Relaxed structures: Pm-3m LaZn(111) on Fm-3m Mg2Si(111)

3 cells of LaZn(111) on 4 of Mg2Si(111), with [11-2] along [10-1]; the film is strained by −2.3% and −2.3% in the plane and +2.3% along its normal. The learned potential PET-MAD placed the film on the substrate, for up to three pairs of terminations. DFT then relaxed up to 6 Å on each side of the interface, with the rest of the substrate held and the rest of the film rigid, and the same atoms of each slab alone.

The interface (18 La, 56 Mg, 28 Si and 18 Zn atoms), relaxed in r2SCAN+rVV10:
120
Lattice="8.9404 0 0 -4.4702 7.7426 0 0 0 50.4" pbc="T T F"
Mg 0 2.584 6.94
Mg 4.47 2.584 6.94
Mg -2.235 6.455 6.94
Mg 2.235 6.455 6.94
Si 0 0.001 7.619
Si 4.47 0.001 7.619
Si -2.235 3.872 7.619
Si 2.235 3.872 7.619
Mg 2.236 1.291 8.61
Mg 6.707 1.291 8.61
Mg 0.001 5.162 8.61
Mg 4.472 5.162 8.61
Mg 0.001 0.001 10.389
Mg 4.471 0.001 10.389
Mg -2.234 3.872 10.389
Mg 2.236 3.872 10.389
Si 2.236 1.291 11.322
Si 6.706 1.291 11.322
Si 0 5.162 11.322
Si 4.471 5.162 11.322
Mg 0 2.581 12.218
Mg 4.47 2.581 12.218
Mg -2.235 6.452 12.218
Mg 2.235 6.452 12.218
Mg 2.235 1.29 14.043
Mg 6.705 1.29 14.043
Mg 0 5.162 14.043
Mg 4.47 5.162 14.043
Si 0 2.581 14.955
Si 4.47 2.581 14.955
Si -2.235 6.452 14.955
Si 2.235 6.452 14.955
Mg 0 0 15.868
Mg 4.47 0 15.868
Mg -2.235 3.871 15.868
Mg 2.235 3.871 15.868
Mg 0 2.581 17.693
Mg 4.47 2.581 17.693
Mg -2.235 6.452 17.693
Mg 2.235 6.452 17.693
Si 0 0 18.605
Si 4.47 0 18.605
Si -2.235 3.871 18.605
Si 2.235 3.871 18.605
Mg 2.235 1.29 19.518
Mg 6.705 1.29 19.518
Mg 0 5.162 19.518
Mg 4.47 5.162 19.518
Mg 0 0 21.343
Mg 4.47 0 21.343
Mg -2.235 3.871 21.343
Mg 2.235 3.871 21.343
Si 2.235 1.29 22.255
Si 6.705 1.29 22.255
Si 0 5.162 22.255
Si 4.47 5.162 22.255
Mg 0 2.581 23.167
Mg 4.47 2.581 23.167
Mg -2.235 6.452 23.167
Mg 2.235 6.452 23.167
Mg 2.235 1.29 24.992
Mg 6.705 1.29 24.992
Mg 0 5.162 24.992
Mg 4.47 5.162 24.992
Si 0.005 2.563 25.879
Si 4.472 2.58 25.899
Si 2.217 6.47 25.898
Si -2.222 6.44 25.951
Mg -2.224 3.869 26.822
Mg 2.237 3.896 26.8
Mg 4.492 7.7 26.834
Mg 4.436 0.007 26.911
Mg -0.073 2.55 28.531
Mg 4.596 2.572 28.591
Mg 2.233 6.551 28.597
Mg -2.319 6.324 28.77
Si 2.256 3.962 29.501
Si 4.426 7.64 29.609
Si -2.15 3.745 29.676
Si 4.536 0.087 29.775
Mg 2.18 1.313 29.934
Mg -0.022 5.194 30.358
Mg 4.507 4.716 30.714
Zn 5.763 1.929 31.266
Mg -0.326 1.82 31.439
Zn 1.647 3.682 31.958
Zn -3.509 7.032 31.959
La 2.313 6.735 32.109
La 3.211 1.154 32.931
La -1.892 4.226 32.896
Zn 3.891 4.217 33.483
Zn -0.182 1.092 33.982
Zn -0.045 6.449 34.182
La 5.759 1.52 34.799
La 1.298 3.769 35.03
La -3.275 6.422 34.992
Zn 2.659 6.518 35.563
Zn 2.825 1.196 36.092
Zn -1.644 3.912 36.124
La -0.192 1.301 37.152
La 4.278 3.882 37.152
La -0.192 6.463 37.152
Zn 5.768 1.301 38.256
Zn 1.298 3.882 38.256
Zn -3.172 6.463 38.256
La 2.787 1.297 39.295
La -1.683 3.878 39.295
La 2.787 6.459 39.295
Zn -0.188 1.299 40.467
Zn 4.282 3.88 40.467
Zn -0.188 6.46 40.467
La 5.772 1.292 41.49
La 1.302 3.873 41.49
La -3.168 6.454 41.49
Zn 2.795 1.287 42.599
Zn -1.675 3.868 42.599
Zn 2.795 6.449 42.599
La -0.185 1.28 43.575
La 4.285 3.861 43.575
La -0.185 6.442 43.575

The strained slab of Pm-3m LaZn(111) alone (18 La and 18 Zn atoms), relaxed in r2SCAN+rVV10:
36
Lattice="8.9404 0 0 -4.4702 7.7426 0 0 0 25.6" pbc="T T F"
Zn 6.447 1.278 7.004
Zn 1.055 3.333 6.983
Zn -3.418 6.975 7.004
La 3.306 1.26 7.549
La -1.866 4.244 7.553
La 2.608 6.021 7.572
Zn -0.135 1.27 8.126
Zn 4.32 3.812 8.997
Zn -0.161 6.402 8.994
La 6.027 1.232 9.917
La 1.261 3.694 9.908
La -3.251 6.59 9.917
Zn 3.023 1.246 10.813
Zn -1.738 3.992 10.816
Zn 2.738 6.248 10.879
La -0.15 1.248 12.086
La 4.32 3.829 12.086
La -0.15 6.41 12.086
Zn 5.81 1.248 13.19
Zn 1.34 3.829 13.19
Zn -3.13 6.41 13.19
La 2.829 1.244 14.229
La -1.642 3.825 14.229
La 2.829 6.406 14.229
Zn -0.146 1.246 15.401
Zn 4.324 3.827 15.401
Zn -0.146 6.408 15.401
La 5.814 1.24 16.424
La 1.344 3.821 16.424
La -3.126 6.401 16.424
Zn 2.837 1.235 17.533
Zn -1.633 3.816 17.533
Zn 2.837 6.396 17.533
La -0.143 1.228 18.509
La 4.327 3.808 18.509
La -0.144 6.389 18.509

The interface (18 La, 56 Mg, 28 Si and 18 Zn atoms), relaxed in r2SCAN+rVV10:
120
Lattice="8.9404 0 0 -4.4702 7.7426 0 0 0 50.4" pbc="T T F"
Mg 0 2.584 6.843
Mg 4.47 2.584 6.843
Mg -2.235 6.455 6.843
Mg 2.235 6.455 6.843
Si 0 0.001 7.522
Si 4.47 0.001 7.522
Si -2.235 3.872 7.522
Si 2.235 3.872 7.522
Mg 2.236 1.291 8.513
Mg 6.707 1.291 8.513
Mg 0.001 5.162 8.513
Mg 4.472 5.162 8.513
Mg 0.001 0.001 10.292
Mg 4.471 0.001 10.292
Mg -2.234 3.872 10.292
Mg 2.236 3.872 10.292
Si 2.236 1.291 11.225
Si 6.706 1.291 11.225
Si 0 5.162 11.225
Si 4.471 5.162 11.225
Mg 0 2.581 12.121
Mg 4.47 2.581 12.121
Mg -2.235 6.452 12.121
Mg 2.235 6.452 12.121
Mg 2.235 1.29 13.946
Mg 6.705 1.29 13.946
Mg 0 5.162 13.946
Mg 4.47 5.162 13.946
Si 0 2.581 14.858
Si 4.47 2.581 14.858
Si -2.235 6.452 14.858
Si 2.235 6.452 14.858
Mg 0 0 15.771
Mg 4.47 0 15.771
Mg -2.235 3.871 15.771
Mg 2.235 3.871 15.771
Mg 0 2.581 17.596
Mg 4.47 2.581 17.596
Mg -2.235 6.452 17.596
Mg 2.235 6.452 17.596
Si 0 0 18.508
Si 4.47 0 18.508
Si -2.235 3.871 18.508
Si 2.235 3.871 18.508
Mg 2.235 1.29 19.421
Mg 6.705 1.29 19.421
Mg 0 5.162 19.421
Mg 4.47 5.162 19.421
Mg 0 0 21.245
Mg 4.47 0 21.245
Mg -2.235 3.871 21.245
Mg 2.235 3.871 21.245
Si 2.235 1.29 22.158
Si 6.705 1.29 22.158
Si 0 5.162 22.158
Si 4.47 5.162 22.158
Mg 0 2.581 23.07
Mg 4.47 2.581 23.07
Mg -2.235 6.452 23.07
Mg 2.235 6.452 23.07
Mg 2.235 1.29 24.895
Mg 6.705 1.29 24.895
Mg 0 5.162 24.895
Mg 4.47 5.162 24.895
Si 0.002 2.577 25.789
Si 4.491 2.568 25.832
Si -2.238 6.469 25.798
Si 2.227 6.456 25.794
Mg 2.273 3.849 26.729
Mg -2.234 3.907 26.719
Mg -4.462 7.731 26.72
Mg 4.445 0 26.761
Mg -0.049 2.494 28.456
Mg -2.294 6.477 28.53
Mg 2.272 6.503 28.453
Mg 4.615 2.489 28.656
Si -2.205 3.935 29.436
Si 2.34 3.872 29.418
Si 8.888 0.002 29.608
Si -0.055 7.679 29.6
Mg 0.079 4.934 30.119
Mg 2.156 1.385 30.369
Mg 4.504 5.1 30.439
Mg 1.826 6.838 31.316
La 7.497 2.025 31.638
La -1.92 6.405 32.096
Zn 4.384 1.264 32.291
La 2.415 3.827 32.605
Zn 3.967 6.579 33.033
Zn -0.415 4.141 33.65
La 5.28 3.842 34.134
La 1.336 1.308 34.331
La 1.147 6.893 34.456
Zn 7.265 1.608 35.298
Zn -1.82 6.338 35.323
Zn 2.484 4.104 35.606
La 4.151 6.619 36.437
La 4.146 1.388 36.475
La -0.383 4.012 36.642
Zn 1.153 1.419 37.56
Zn 5.623 4 37.56
Zn 1.153 6.58 37.56
La 7.113 1.419 38.664
La 2.643 4 38.664
La -1.827 6.58 38.664
Zn 4.139 1.418 39.794
Zn -0.331 3.999 39.794
Zn 4.139 6.58 39.794
La 1.156 1.412 40.739
La 5.627 3.993 40.739
La 1.156 6.574 40.739
Zn 7.117 1.406 42.075
Zn 2.647 3.987 42.075
Zn -1.824 6.568 42.075
La 4.136 1.403 43.163
La -0.334 3.984 43.163
La 4.136 6.565 43.163
Zn 1.155 1.404 43.658
Zn 5.625 3.985 43.658
Zn 1.155 6.565 43.658

The strained slab of Pm-3m LaZn(111) alone (18 La and 18 Zn atoms), relaxed in r2SCAN+rVV10:
36
Lattice="8.9404 0 0 -4.4702 7.7426 0 0 0 25.6" pbc="T T F"
La 7.173 1.4 7.103
La 2.703 3.981 7.103
La -1.767 6.562 7.103
Zn 4.205 1.42 8.074
Zn -0.265 4.001 8.074
Zn 4.205 6.582 8.074
La 1.224 1.417 9.234
La 5.694 3.998 9.234
La 1.224 6.579 9.234
Zn 7.183 1.414 10.248
Zn 2.713 3.995 10.248
Zn -1.757 6.576 10.248
La 4.207 1.42 11.374
La -0.263 4.001 11.374
La 4.207 6.582 11.374
Zn 1.222 1.41 12.414
Zn 5.693 3.991 12.414
Zn 1.222 6.572 12.414
La 7.183 1.41 13.517
La 2.712 3.991 13.517
La -1.758 6.572 13.517
Zn 4.208 1.41 14.647
Zn -0.262 3.991 14.647
Zn 4.208 6.571 14.647
La 1.226 1.404 15.593
La 5.696 3.985 15.593
La 1.226 6.566 15.593
Zn 7.186 1.398 16.928
Zn 2.716 3.978 16.928
Zn -1.754 6.559 16.928
La 4.205 1.395 18.017
La -0.265 3.976 18.017
La 4.205 6.556 18.017
Zn 1.224 1.395 18.511
Zn 5.694 3.976 18.511
Zn 1.224 6.557 18.511
